Relaxed surfaces of Sr3GaO (Pm-3m)

Miller indices refer to the conventional cell with roughly a = 5.2 Å. A slab's termination, or an adsorbate's site, needn't be the most stable one. Unless it was free, the lattice is the bulk crystal's, which may come from another functional.

A (100) slab (4 Ga, 4 O and 12 Sr atoms, net moment 0.3 μB), relaxed in r2SCAN with the first 10 atoms held:
20
Lattice="5.1587 0 0 0 5.1587 0 0 0 33.0953" pbc="T T F"
Sr 2.579 0 12.752
Sr 0 2.579 12.752
O 2.579 2.579 12.752
Ga 0 0 15.291
Sr 2.579 2.579 15.283
Sr 2.579 0 17.804
Sr 0 2.579 17.804
O 2.579 2.579 17.804
Ga 0 0 20.316
Sr 2.579 2.579 20.325
Sr 2.579 0 7.681
Sr 0 2.579 7.681
O 2.579 2.579 7.772
Ga 0 0 10.055
Sr 2.579 2.579 10.204
Sr 2.579 0 22.796
Sr 0 2.579 22.796
O 2.579 2.579 22.894
Ga 0 0 24.898
Sr 2.579 2.579 25.422

A (221) slab (16 Ga, 16 O and 48 Sr atoms, net moment 1.3 μB), relaxed in r2SCAN with the first 34 atoms held:
80
Lattice="7.2956 0 0 0 21.4842 0 0 0 29.1241" pbc="T T F"
Sr 0 3.518 11.99
Ga 3.648 3.526 11.993
Ga 0 14.268 11.993
Sr 3.648 14.26 11.99
Sr 1.824 0.518 12.847
Sr 5.472 0.518 12.847
O 0 5.889 12.847
Sr 1.824 11.26 12.847
Sr 5.472 11.26 12.847
O 3.648 16.631 12.847
Sr 0 8.26 13.703
Ga 3.648 8.252 13.7
Ga 0 18.994 13.7
Sr 3.648 19.002 13.703
Sr 1.824 5.27 14.562
Sr 5.472 5.27 14.562
O 0 10.641 14.562
Sr 1.824 16.012 14.562
Sr 5.472 16.012 14.562
O 3.648 21.383 14.562
Ga 0 2.287 15.424
Sr 3.648 2.279 15.421
Sr 0 13.021 15.421
Ga 3.648 13.029 15.424
O 3.648 4.65 16.278
Sr 1.824 10.021 16.278
Sr 5.472 10.021 16.278
O 0 15.392 16.278
Sr 1.824 20.763 16.278
Sr 5.472 20.763 16.278
Ga 0 7.013 17.131
Sr 3.648 7.021 17.134
Sr 0 17.764 17.134
Ga 3.648 17.755 17.131
Sr 3.343 5.494 7.995
Sr 6.292 7.849 8.136
O 0.045 13.507 8.206
Sr 0.114 15.752 8.221
Sr 4.796 18.603 8.161
Ga 0.08 4.737 8.829
Ga 3.681 15.56 8.922
O 4.161 7.245 9.283
Sr 1.786 12.59 9.272
Sr 5.57 12.631 9.264
Sr 5.524 1.913 9.414
O 6.842 17.984 9.372
Sr 1.879 1.917 9.489
Sr 3.637 9.457 10.239
Sr 0.103 20.19 10.171
Ga 3.667 20.56 10.418
Ga 0.033 9.633 10.527
O 0.027 1.202 10.983
Sr 1.904 17.304 11.041
Sr 1.722 6.541 11.104
O 3.652 11.856 11.137
Sr 5.352 6.351 11.188
Sr 5.604 17.167 11.255
Sr 1.704 4.188 17.936
Sr 1.956 14.856 17.869
Sr 5.369 3.998 18.02
O 0.004 20.168 17.987
O 3.674 9.337 18.141
Sr 5.552 14.72 18.083
Ga 3.681 0.906 18.597
Ga 0.02 11.463 18.706
Sr 7.285 1.082 18.885
Sr 3.751 11.833 18.953
Sr 5.527 8.622 19.635
Sr 1.876 8.626 19.71
O 0.513 3.294 19.841
O 3.194 14.039 19.752
Sr 1.923 19.392 19.86
Sr 5.434 19.433 19.852
Ga 0.033 16.464 20.202
Ga 3.728 5.802 20.295
Sr 3.761 16.271 20.903
O 3.693 18.517 20.918
Sr 2.645 2.69 20.988
Sr 1.148 13.42 20.963
Sr 6.99 5.045 21.129

A (210) slab (12 Ga, 12 O and 36 Sr atoms), relaxed in r2SCAN with the first 20 atoms held:
60
Lattice="5.1587 0 0 0 22.6891 0 0 0 28.0411" pbc="T T F"
Sr 2.579 4.403 12.295
Sr 0 10.075 12.295
O 2.579 10.075 12.295
Sr 2.579 15.748 12.295
Sr 0 21.42 12.295
O 2.579 21.42 12.295
Sr 2.579 0.985 13.445
Ga 0 6.641 13.437
Sr 2.579 12.33 13.445
Ga 0 17.985 13.437
Sr 0 3.23 14.592
O 2.579 3.23 14.592
Sr 2.579 8.903 14.592
Sr 0 14.575 14.592
O 2.579 14.575 14.592
Sr 2.579 20.247 14.592
Sr 2.579 5.476 15.738
Ga 0 11.164 15.747
Sr 2.579 16.82 15.738
Ga 0 22.509 15.747
Sr 0 0.632 7.604
Sr 0 11.976 7.604
O 2.579 1.037 7.914
Sr 2.579 7.259 7.853
O 2.579 12.382 7.914
Sr 2.579 18.603 7.853
Sr 2.579 3.19 8.795
Sr 2.579 14.535 8.795
Ga 0 8.858 9.187
Ga 0 20.203 9.187
O 2.579 5.644 9.878
Sr 2.579 11.07 9.883
O 2.579 16.989 9.878
Sr 2.579 22.414 9.883
Sr 0 5.593 10.032
Sr 0 16.938 10.032
Ga 0 2.227 11.131
Ga 0 13.572 11.131
Sr 2.579 7.764 11.299
Sr 2.579 19.109 11.299
Sr 0 7.726 16.744
Sr 0 19.07 16.744
Sr 2.579 2.057 16.843
Sr 2.579 13.401 16.843
O 2.579 7.719 16.875
O 2.579 19.063 16.875
Sr 2.579 10.085 18.034
Sr 2.579 21.429 18.034
Ga 0 4.266 18.161
Ga 0 15.611 18.161
O 2.579 1.079 19.069
O 2.579 12.424 19.069
Sr 0 0.803 19.217
Sr 2.579 6.77 19.198
Sr 0 12.147 19.217
Sr 2.579 18.115 19.198
Ga 0 8.878 19.707
Ga 0 20.222 19.707
Sr 2.579 3.146 20.173
Sr 2.579 14.49 20.173

A (221) slab (16 Ga, 16 O and 48 Sr atoms), relaxed in r2SCAN with the first 30 atoms held:
80
Lattice="7.2956 0 0 0 21.4842 0 0 0 28.2647" pbc="T T F"
Sr 0 3.518 11.99
Ga 3.648 3.526 11.993
Ga 0 14.268 11.993
Sr 3.648 14.26 11.99
Sr 1.824 0.518 12.847
Sr 5.472 0.518 12.847
O 0 5.889 12.847
Sr 1.824 11.26 12.847
Sr 5.472 11.26 12.847
O 3.648 16.631 12.847
Sr 0 8.26 13.703
Ga 3.648 8.252 13.7
Ga 0 18.994 13.7
Sr 3.648 19.002 13.703
Sr 1.824 5.27 14.562
Sr 5.472 5.27 14.562
O 0 10.641 14.562
Sr 1.824 16.012 14.562
Sr 5.472 16.012 14.562
O 3.648 21.383 14.562
Ga 0 2.287 15.424
Sr 3.648 2.279 15.421
Sr 0 13.021 15.421
Ga 3.648 13.029 15.424
O 3.648 4.65 16.278
Sr 1.824 10.021 16.278
Sr 5.472 10.021 16.278
O 0 15.392 16.278
Sr 1.824 20.763 16.278
Sr 5.472 20.763 16.278
Sr 1.825 7.964 7.915
Sr 5.471 7.964 7.915
Sr 1.823 18.706 7.915
Sr 5.473 18.706 7.915
O 3.648 2.465 8.189
Sr 3.648 4.679 8.218
O 0 13.207 8.189
Sr 0 15.421 8.218
Ga 0 5.126 8.747
Ga 3.648 15.868 8.747
Sr 1.859 1.607 9.208
Sr 5.436 1.607 9.208
Sr 1.789 12.349 9.208
Sr 5.507 12.349 9.208
O 3.648 7.266 9.37
O 0 18.008 9.37
Ga 0 9.444 10.337
Ga 3.648 20.186 10.337
Sr 3.648 9.457 10.605
Sr 0 20.2 10.605
Sr 1.854 6.441 11.136
Sr 5.442 6.441 11.136
Sr 1.794 17.183 11.136
Sr 5.501 17.183 11.136
O 0 1.116 11.187
O 3.648 11.859 11.187
Sr 3.648 7.038 16.974
Sr 0 17.78 16.974
Ga 0 7.038 17.089
Ga 3.648 17.78 17.089
Sr 1.83 4.077 18.064
Sr 5.466 4.077 18.064
O 3.648 9.341 18.095
Sr 1.818 14.819 18.064
Sr 5.477 14.819 18.064
O 0 20.083 18.095
Ga 3.648 0.675 18.688
Ga 0 11.417 18.688
Sr 0 1.133 19.004
Sr 3.648 11.876 19.004
O 0 3.46 19.483
O 3.648 14.202 19.483
Sr 1.814 8.588 19.593
Sr 5.482 8.588 19.593
Sr 1.834 19.33 19.593
Sr 5.461 19.33 19.593
Ga 3.648 5.957 20.289
Ga 0 16.699 20.289
Sr 0 5.046 21.1
Sr 3.648 15.789 21.1

A (320) slab (16 Ga, 16 O and 48 Sr atoms), relaxed in r2SCAN with the first 30 atoms held:
80
Lattice="5.1587 0 0 0 36.9648 0 0 0 25.9796" pbc="T T F"
Sr 2.579 7.681 11.221
Ga 0 16.932 11.237
Sr 2.579 26.163 11.221
Ga 0 35.414 11.237
Sr 0 1.983 11.93
O 2.579 1.983 11.93
Sr 2.579 11.224 11.93
Sr 0 20.465 11.93
O 2.579 20.465 11.93
Sr 2.579 29.706 11.93
Ga 0 5.516 12.624
Sr 2.579 14.767 12.639
Ga 0 23.998 12.624
Sr 2.579 33.25 12.639
Sr 0 9.064 13.34
O 2.579 9.064 13.34
Sr 2.579 18.305 13.34
Sr 0 27.547 13.34
O 2.579 27.547 13.34
Sr 2.579 36.788 13.34
Sr 2.579 3.361 14.041
Sr 2.579 21.843 14.041
Ga 0 12.612 14.057
Ga 0 31.095 14.057
Sr 2.579 6.904 14.75
Sr 0 16.146 14.75
O 2.579 16.146 14.75
Sr 2.579 25.387 14.75
Sr 0 34.628 14.75
O 2.579 34.628 14.75
Sr 0 17.903 7.555
Sr 0 36.386 7.555
Sr 2.579 8.238 7.742
Sr 2.579 26.721 7.742
O 2.579 17.638 7.889
O 2.579 36.12 7.889
Sr 2.579 11.911 8.42
Sr 2.579 30.393 8.42
Ga 0 2.662 8.813
Ga 0 21.145 8.813
Sr 0 6.07 9.077
Sr 2.579 15.678 9.127
Sr 0 24.553 9.077
Sr 2.579 34.16 9.127
O 2.579 6.369 9.166
O 2.579 24.851 9.166
Ga 0 9.835 9.601
Ga 0 28.318 9.601
Sr 2.579 0.671 9.716
Sr 2.579 19.154 9.716
O 2.579 13.306 10.424
O 2.579 31.788 10.424
Sr 2.579 4.165 10.475
Sr 2.579 22.647 10.475
Sr 0 13.385 10.608
Sr 0 31.868 10.608
Ga 0 1.296 15.639
Ga 0 19.778 15.639
Sr 2.579 10.26 15.686
Sr 2.579 28.743 15.686
Sr 0 4.861 16.089
Sr 0 23.344 16.089
Sr 2.579 13.788 16.21
Sr 2.579 32.27 16.21
O 2.579 4.813 16.318
O 2.579 23.295 16.318
Ga 0 8.122 16.591
Ga 0 26.604 16.591
Sr 2.579 17.377 16.942
Sr 2.579 35.86 16.942
O 2.579 11.796 17.423
O 2.579 30.279 17.423
Sr 2.579 2.727 17.558
Sr 2.579 21.21 17.558
Ga 0 15.166 17.773
Ga 0 33.648 17.773
Sr 0 11.659 17.858
Sr 0 30.141 17.858
Sr 2.579 6.792 18.193
Sr 2.579 25.274 18.193

A (320) slab (16 Ga, 16 O and 48 Sr atoms, net moment 0.5 μB), relaxed in r2SCAN with the first 26 atoms held:
80
Lattice="5.1587 0 0 0 36.9648 0 0 0 26.6805" pbc="T T F"
Sr 0 7.506 11.93
O 2.579 7.506 11.93
Sr 2.579 16.747 11.93
Sr 0 25.989 11.93
O 2.579 25.989 11.93
Sr 2.579 35.23 11.93
Sr 2.579 1.808 12.639
Ga 0 11.039 12.624
Sr 2.579 20.291 12.639
Ga 0 29.522 12.624
Sr 2.579 5.346 13.34
Sr 0 14.588 13.34
O 2.579 14.588 13.34
Sr 2.579 23.829 13.34
Sr 0 33.07 13.34
O 2.579 33.07 13.34
Sr 2.579 8.884 14.041
Sr 2.579 27.367 14.041
Ga 0 18.136 14.057
Ga 0 36.618 14.057
Sr 0 3.187 14.75
O 2.579 3.187 14.75
Sr 2.579 12.428 14.75
Sr 0 21.669 14.75
O 2.579 21.669 14.75
Sr 2.579 30.91 14.75
Sr 0 4.885 7.558
Sr 2.579 13.791 7.82
O 2.579 4.596 7.886
Sr 2.579 17.459 8.385
Sr 2.579 35.446 8.503
Ga 0 8.125 8.787
Sr 0 30.525 8.808
Ga 0 27.044 8.949
Sr 2.579 2.561 9.03
Sr 0 11.55 9.08
O 2.579 11.87 9.176
Sr 2.579 21.14 9.225
O 2.579 30.381 9.253
Ga 0 15.378 9.61
Sr 2.579 6.096 9.72
Sr 2.579 24.879 9.724
Ga 0 34.022 10.059
O 2.579 0.277 10.349
Sr 2.579 9.625 10.449
O 2.579 18.915 10.384
Sr 0 0.351 10.535
Sr 2.579 28.404 10.48
Sr 0 18.862 10.646
Sr 2.579 31.905 11.003
Ga 0 3.857 11.155
Ga 0 22.41 11.174
Sr 2.579 13.121 11.266
Sr 2.579 16.029 15.413
Ga 0 6.761 15.491
Sr 2.579 34.451 15.523
Ga 0 25.329 15.621
Sr 0 10.272 16.044
O 2.579 28.704 16.091
Sr 2.579 19.487 16.201
Sr 0 29.057 16.241
Sr 2.579 0.935 16.32
O 2.579 10.345 16.255
Ga 0 32.386 16.61
Sr 2.579 4.457 16.967
Sr 2.579 22.978 16.992
Ga 0 13.795 17.103
O 2.579 35.831 17.43
Sr 2.579 7.942 17.536
O 2.579 17.263 17.502
Sr 2.579 26.823 17.502
Sr 0 17.577 17.594
Ga 0 20.914 17.807
Sr 0 35.722 17.831
Ga 0 2.454 17.915
Sr 2.579 11.699 18.262
Sr 2.579 32.036 18.489
O 2.579 5.989 18.784
Sr 2.579 15.349 18.858
Sr 0 5.725 19.114

A (110) slab (12 Ga, 12 O and 36 Sr atoms), relaxed in r2SCAN with the first 28 atoms held:
60
Lattice="7.2956 0 0 0 20.2076 0 0 0 26.3433" pbc="T T F"
Sr 1.824 2.526 11.348
Sr 5.472 2.526 11.348
Sr 1.824 7.578 11.348
Sr 5.472 7.578 11.348
Sr 1.824 12.63 11.348
Sr 5.472 12.63 11.348
Sr 1.824 17.682 11.348
Sr 5.472 17.682 11.348
O 3.648 2.526 13.172
Ga 0 5.066 13.172
Sr 3.648 5.057 13.172
O 3.648 7.578 13.172
Ga 0 10.09 13.172
Sr 3.648 10.099 13.172
O 3.648 12.63 13.172
Ga 0 15.169 13.172
Sr 3.648 15.161 13.172
O 3.648 17.682 13.172
Ga 0 20.194 13.172
Sr 3.648 20.203 13.172
Sr 1.824 2.526 14.996
Sr 5.472 2.526 14.996
Sr 1.824 7.578 14.996
Sr 5.472 7.578 14.996
Sr 1.824 12.63 14.996
Sr 5.472 12.63 14.996
Sr 1.824 17.682 14.996
Sr 5.472 17.682 14.996
Sr 1.831 7.825 7.779
Sr 5.464 7.825 7.779
Sr 1.84 12.629 7.778
Sr 5.456 12.629 7.778
Sr 1.831 17.433 7.779
Sr 5.464 17.433 7.779
Sr 0 0.267 9.199
Sr 0 4.783 9.2
O 0 7.715 9.385
Ga 3.648 10.219 9.421
O 0 12.629 9.449
Ga 3.648 15.039 9.42
O 0 17.543 9.385
Ga 3.648 5.463 9.57
Ga 3.648 19.794 9.568
O 0 2.525 9.837
Sr 0 10.152 9.791
Sr 0 15.106 9.791
Ga 3.648 10.122 16.394
Ga 3.648 15.137 16.394
O 0 7.71 16.5
O 0 12.63 16.486
O 0 17.551 16.498
Ga 3.648 0.352 16.741
Ga 3.648 4.698 16.742
O 0 2.513 17.005
Sr 0 10.17 16.978
Sr 0 15.091 16.977
Sr 0 5.453 17.133
Sr 0 19.815 17.121
Sr 1.823 2.525 18.534
Sr 5.473 2.525 18.534
